Relaxed surfaces of ZnAgInTe3 (I-42d)

Miller indices refer to the conventional cell with roughly a = 6.3 Å, c = 38.0 Å. A slab's termination, or an adsorbate's site, needn't be the most stable one. Unless it was free, the lattice is the bulk crystal's, which may come from another functional.

A (110) slab (12 Ag, 12 In, 36 Te and 12 Zn atoms), relaxed in r2SCAN+rVV10:
72
Lattice="8.9372 0 0 -4.4686 18.9673 0 0 0 25.6799" pbc="T T F"
Te -2.21 14.335 6.643
Te 6.726 1.162 6.768
Te 2.233 1.347 7.199
Te 2.258 8.115 7.163
Te 6.733 8.067 7.212
Te 2.194 14.468 7.188
In 4.58 13.206 7.803
Zn 8.831 0.237 7.918
Zn 4.592 0.29 7.885
Ag -0.136 13.157 7.91
In 0.055 6.774 8.045
Ag 4.461 6.763 7.969
Ag 6.606 2.496 9.148
Ag -2.232 15.466 9.131
Te -0.177 4.408 9.438
Zn -2.213 9.502 9.386
Zn 2.268 9.515 9.368
In 2.249 2.983 9.472
Te 4.596 4.505 9.466
Te 0.019 10.974 9.525
Te 4.505 10.986 9.452
In 2.163 15.858 9.603
Te 4.561 17.32 9.702
Te -0.165 17.388 9.655
Ag -0.009 6.331 11.441
Te 2.239 7.963 11.565
Te 6.713 7.999 11.594
Te 6.714 1.302 11.666
In 4.493 6.272 11.672
Ag 4.467 12.581 11.715
Te -2.235 14.213 11.656
Te 2.212 1.387 11.801
In 0.026 12.564 11.839
Zn -0.039 18.875 11.849
Te 2.271 14.244 11.905
Zn 4.493 18.835 11.868
In 6.729 3.08 13.841
Te 0.036 4.761 13.774
Zn 2.259 9.351 13.811
Zn 6.664 9.391 13.831
Te 4.446 10.87 13.878
Ag 2.233 3.097 13.965
Te 4.468 4.729 14.024
Te 0.012 10.786 14.014
In -2.21 15.755 14.008
Te 4.473 17.447 14.114
Te 0.01 17.482 14.086
Ag 2.225 15.814 14.239
Te 2.327 7.837 15.978
Te 6.538 7.905 16.024
In -0.072 6.374 16.077
Te 2.271 1.502 16.228
Te 6.722 1.49 16.155
In 4.483 12.466 16.208
Te 2.058 13.892 16.242
Te -2.107 13.989 16.214
Zn 0.033 0.032 16.312
Zn 4.49 0.019 16.294
Ag 4.471 5.982 16.549
Ag -0.097 11.979 16.532
In 2.289 16.258 17.635
Ag -2.242 16.247 17.711
Ag 6.567 3.673 17.77
Zn 2.128 9.721 17.762
Zn -2.111 9.774 17.795
In 2.346 3.722 17.877
Te -0.041 4.985 18.492
Te 4.468 10.831 18.481
Te 0.03 17.551 18.468
Te 4.492 17.599 18.517
Te 0.023 10.646 18.912
Te 4.493 4.851 19.037

A (105) slab (12 Ag, 12 In, 36 Te and 12 Zn atoms), relaxed in r2SCAN+rVV10 with the first 30 atoms held:
72
Lattice="6.3196 0 0 -3.1598 24.6853 0 0 0 28.7745" pbc="T T F"
Zn 3.16 12.552 11.575
Te 4.735 10.435 11.863
Ag 3.16 8.192 12.056
Te 4.663 5.875 12.182
Ag 3.16 3.558 12.308
Te 4.735 1.314 12.501
Zn 0 23.883 12.789
Te 1.576 21.767 13.076
In 0 19.453 13.211
Ag 0 14.889 13.522
Te 1.58 17.157 13.455
Te 1.584 12.651 13.708
Zn 0 10.529 14.003
Te 1.585 8.408 14.297
In 0 6.099 14.425
Te 1.656 3.852 14.61
In 0 1.605 14.794
Te -1.575 23.982 14.922
Zn 3.16 21.861 15.217
Te -1.576 19.739 15.512
Ag 3.16 17.501 15.698
Te -1.58 15.233 15.765
In 3.16 12.937 16.008
Te 4.736 10.623 16.143
Zn 3.16 8.507 16.431
Te 4.735 6.391 16.719
Ag 3.16 4.147 16.911
Te 4.663 1.83 17.038
Ag 0 24.198 17.164
Te 1.575 21.955 17.357
Te -1.135 9.926 6.927
Te 4.739 5.321 7.584
Ag 3.308 11.413 7.938
Ag 3.728 7.87 7.969
Te 1.71 21.275 8.006
Te 4.921 1.119 8.151
Zn 3.588 3.305 8.664
Te 1.645 16.775 8.728
In 0.507 23.475 8.964
Ag 0.511 19.217 9.298
In -0.119 10.133 9.478
Te 1.509 12.496 9.515
Te 1.648 7.953 9.75
Zn 0.346 14.862 9.769
In -0.059 5.736 9.855
Te 1.498 3.37 10.144
Zn 0.044 1.183 10.374
Ag 2.706 21.516 10.549
Te -1.633 23.666 10.706
Te -1.661 19.435 10.937
In 3.098 17.112 11.075
Te -1.681 14.746 11.342
Zn 0.004 19.813 17.661
Te 1.496 17.662 17.859
In -0.056 15.295 18.146
Te 1.508 12.981 18.292
Te 1.532 8.746 18.514
Ag -0.438 10.896 18.662
Zn 0.046 6.547 18.841
In -2.581 22.306 19.039
Te 1.475 4.363 19.066
In -0.038 1.961 19.364
Zn 3.588 17.739 19.356
Te -1.261 24.585 19.738
Ag 3.683 13.253 19.928
Te -1.402 19.944 19.898
In 3.669 8.945 20.259
Te -1.548 15.735 20.438
Zn 3.621 4.414 20.498
Te 4.916 6.604 21.058
Te 4.865 11.164 21.194
Te 4.455 2.19 21.387

A (106) slab (20 Ag, 20 In, 60 Te and 20 Zn atoms), relaxed in r2SCAN+rVV10:
120
Lattice="6.3196 0 0 0 53.6356 0 0 0 23.5424" pbc="T T F"
Te 4.499 31.125 6.731
Te 4.54 44.598 6.792
Te 4.78 8.862 6.897
Te 4.755 22.335 6.916
Te 4.784 35.745 6.924
Te 4.836 40.45 7.032
Te 4.701 49.135 6.998
Te 4.968 27.018 7.056
Te 4.716 17.505 7.167
Te 4.712 4.189 7.313
Te 4.897 13.334 7.503
Ag 3.631 38.105 7.646
Te 4.836 53.627 7.574
Ag 3.697 19.977 7.682
Ag 3.687 24.706 7.682
In 3.471 33.423 7.722
Zn 3.516 28.94 7.818
Zn 3.456 42.454 7.787
Ag 3.636 6.653 7.957
In 3.63 10.958 8.15
Zn 3.533 15.457 8.163
In 3.752 46.784 8.25
Zn 3.491 2.165 8.272
In 3.621 51.28 8.333
Ag 5.99 31.172 9.047
In 6.172 22.382 9.247
Ag 5.865 44.834 9.234
Zn 6.195 26.764 9.321
Te 1.429 29.015 9.346
In 6.262 35.911 9.296
Te 1.475 38.24 9.317
Zn 6.113 40.325 9.27
Te 1.311 42.555 9.292
Ag 5.802 8.976 9.444
Te 1.554 20.113 9.38
Te 1.526 24.679 9.371
Te 1.325 33.462 9.445
In 6.249 17.832 9.456
Ag 5.854 49.263 9.533
In 6.195 4.502 9.639
Te 1.414 6.824 9.552
Te 1.321 47.008 9.621
Zn 0.002 13.287 9.74
Te 1.498 15.467 9.715
Te 1.444 2.107 9.813
Zn 6.273 53.597 9.805
Te 1.476 11.054 9.88
Te 1.415 51.352 9.974
Zn 3.032 38.082 11.423
Zn 3.05 24.613 11.504
Te 4.665 31.292 11.534
Ag 3.16 33.592 11.543
Te 4.604 40.237 11.533
Ag 3.175 20.216 11.618
Te 4.662 26.749 11.569
Te 4.638 35.947 11.61
In 2.876 42.48 11.584
Te 4.701 22.525 11.677
In 2.99 29.002 11.665
Te 4.651 17.88 11.771
Te 4.626 44.697 11.771
In 2.99 6.757 11.877
Te 4.701 13.234 11.866
Ag 3.175 15.543 11.925
Te 4.638 53.448 11.932
Ag 3.16 2.167 11.999
Te 4.665 4.467 12.008
Te 4.662 9.01 11.973
Zn 3.05 11.146 12.038
In 2.876 46.915 11.958
Te 4.604 49.158 12.009
Zn 3.032 51.313 12.119
Te 1.415 38.043 13.569
Te 1.476 24.705 13.662
Te 1.444 33.652 13.729
Zn 6.273 35.798 13.737
Te 1.498 20.292 13.827
Zn 0.002 22.472 13.802
In 6.195 31.257 13.903
Te 1.321 42.387 13.922
Te 1.414 28.935 13.99
Ag 5.854 40.132 14.009
Te 1.325 2.298 14.097
In 6.249 17.927 14.086
Ag 5.802 26.783 14.099
Te 1.429 6.744 14.196
Zn 6.195 8.995 14.222
Te 1.526 11.08 14.171
Te 1.554 15.646 14.163
Te 1.311 46.84 14.25
Te 1.475 51.154 14.226
In 6.262 53.484 14.247
In 6.172 13.377 14.295
Ag 5.865 44.561 14.309
Zn 6.113 49.07 14.273
Ag 5.99 4.587 14.496
In 3.621 38.115 15.209
Zn 3.491 33.594 15.27
In 3.752 42.611 15.293
Zn 3.533 20.302 15.379
In 3.63 24.801 15.392
Ag 3.636 29.106 15.586
Zn 3.516 6.819 15.725
In 3.471 2.337 15.82
Zn 3.456 46.94 15.756
Ag 3.687 11.053 15.86
Ag 3.697 15.782 15.86
Ag 3.631 51.29 15.896
Te 4.897 22.425 16.039
Te 4.836 35.768 15.968
Te 4.712 31.57 16.229
Te 4.716 18.254 16.375
Te 4.968 8.741 16.486
Te 4.701 40.26 16.544
Te 4.836 48.945 16.511
Te 4.784 0.014 16.618
Te 4.755 13.424 16.627
Te 4.78 26.897 16.645
Te 4.499 4.634 16.811
Te 4.54 44.796 16.751

A (001) slab (8 Ag, 8 In, 24 Te and 8 Zn atoms), relaxed in r2SCAN+rVV10 with the first 28 atoms held:
48
Lattice="6.3196 0 0 0 12.6392 0 0 0 33.3673" pbc="T T F"
Te 1.656 1.58 11.942
Te 4.663 4.74 11.942
Te 1.656 7.899 11.942
Te 4.663 11.059 11.942
Ag 3.16 0 13.641
In 0 3.16 13.55
Ag 3.16 6.32 13.641
In 0 9.479 13.55
Te 4.735 1.584 15.242
Te 1.585 4.736 15.242
Te 4.735 7.904 15.242
Te 1.585 11.055 15.242
Zn 0 0 16.684
Zn 3.16 3.16 16.684
Zn 0 6.32 16.684
Zn 3.16 9.479 16.684
Te 1.584 1.585 18.125
Te 4.736 4.735 18.125
Te 1.584 7.904 18.125
Te 4.736 11.054 18.125
Ag 0 3.16 19.726
Ag 0 9.479 19.726
In 3.16 0 19.817
In 3.16 6.32 19.817
Te 4.74 1.656 21.426
Te 1.58 4.663 21.426
Te 4.74 7.976 21.426
Te 1.58 10.983 21.426
Zn 3.16 0 8.572
Te 4.936 1.687 8.559
Te 1.384 4.633 8.559
Zn 3.16 6.32 8.572
Te 4.936 8.006 8.559
Te 1.384 10.952 8.559
Ag 3.16 3.16 10.164
Ag 3.16 9.479 10.164
In 0 0 10.347
In 0 6.32 10.347
In 0 0 23.019
In 0 6.32 23.019
Ag 3.16 3.16 23.207
Ag 3.16 9.479 23.207
Zn 3.16 0 24.692
Zn 3.16 6.32 24.692
Te 1.376 1.691 24.804
Te 4.944 4.628 24.804
Te 1.376 8.011 24.804
Te 4.944 10.948 24.804

A (107) slab (12 Ag, 12 In, 36 Te and 12 Zn atoms), relaxed in r2SCAN+rVV10 with the first 27 atoms held:
72
Lattice="6.3196 0 0 -3.1598 29.1374 0 0 0 26.4831" pbc="T T F"
Zn 3.16 28.115 10.992
Te 1.585 1.119 11.055
In 0 3.416 11.314
Te 1.656 5.662 11.506
In 0 7.909 11.699
Te 1.585 10.206 11.957
Zn 0 12.347 12.021
Te 1.584 14.489 12.083
Ag 0 16.726 12.273
Te 1.58 18.974 12.585
In 0 21.278 12.727
Te 1.576 23.582 12.98
Zn 0 25.716 13.049
Te 1.575 27.851 13.118
Ag 3.16 0.958 13.301
Te 4.663 3.264 13.563
Ag 3.16 5.569 13.825
Te 4.735 7.814 14.009
Zn 3.16 9.948 14.077
Te 4.736 12.083 14.147
In 3.16 14.387 14.399
Te -1.58 16.691 14.542
Ag 3.16 18.939 14.853
Te -1.576 21.176 15.043
Zn 3.16 23.318 15.106
Te -1.575 25.459 15.169
In 3.16 27.756 15.428
Te 1.794 10.427 7.043
Te 1.737 14.956 7.758
Te 1.62 19.219 7.888
Te 1.709 23.87 7.946
In 1.388 7.534 8.04
In 0.527 12.49 8.202
Zn 0.44 17.059 8.638
Ag 0.535 21.573 8.798
Te 1.781 28.337 8.751
Te 4.823 3.511 8.944
In 0.503 25.907 9.21
Te 4.949 8.171 9.305
Ag 3.447 5.87 9.417
Ag 2.997 10.218 9.535
Zn 3.663 1.323 9.557
Te 4.697 12.493 9.944
Zn 3.195 14.697 9.955
Te -1.665 16.889 10.112
In 3.107 19.273 10.224
Te -1.642 21.589 10.454
Ag 2.791 23.734 10.468
Te -1.635 25.879 10.963
Te 1.684 0.868 15.628
In -0.053 3.061 15.879
Te 1.5 5.45 15.997
Zn 0.043 7.649 16.131
Te 1.53 9.877 16.169
Ag -0.418 11.986 16.669
Te 1.488 14.136 16.68
In -0.123 16.419 16.932
Te 1.264 18.875 16.904
Ag 0.299 26.074 16.908
Zn -0.019 21.201 17.161
Ag 3.796 0.655 17.372
Zn 3.598 5.309 17.471
Te 2.064 22.884 17.554
In 3.687 9.868 17.909
Te 2.112 27.595 17.992
Te 4.748 3.127 18.191
Te 4.911 7.405 18.336
Zn 3.428 18.782 18.272
Ag 3.654 14.245 18.365
Te -2.238 21.279 18.829
Te 4.836 11.936 19.198
Te -1.694 16.701 19.202
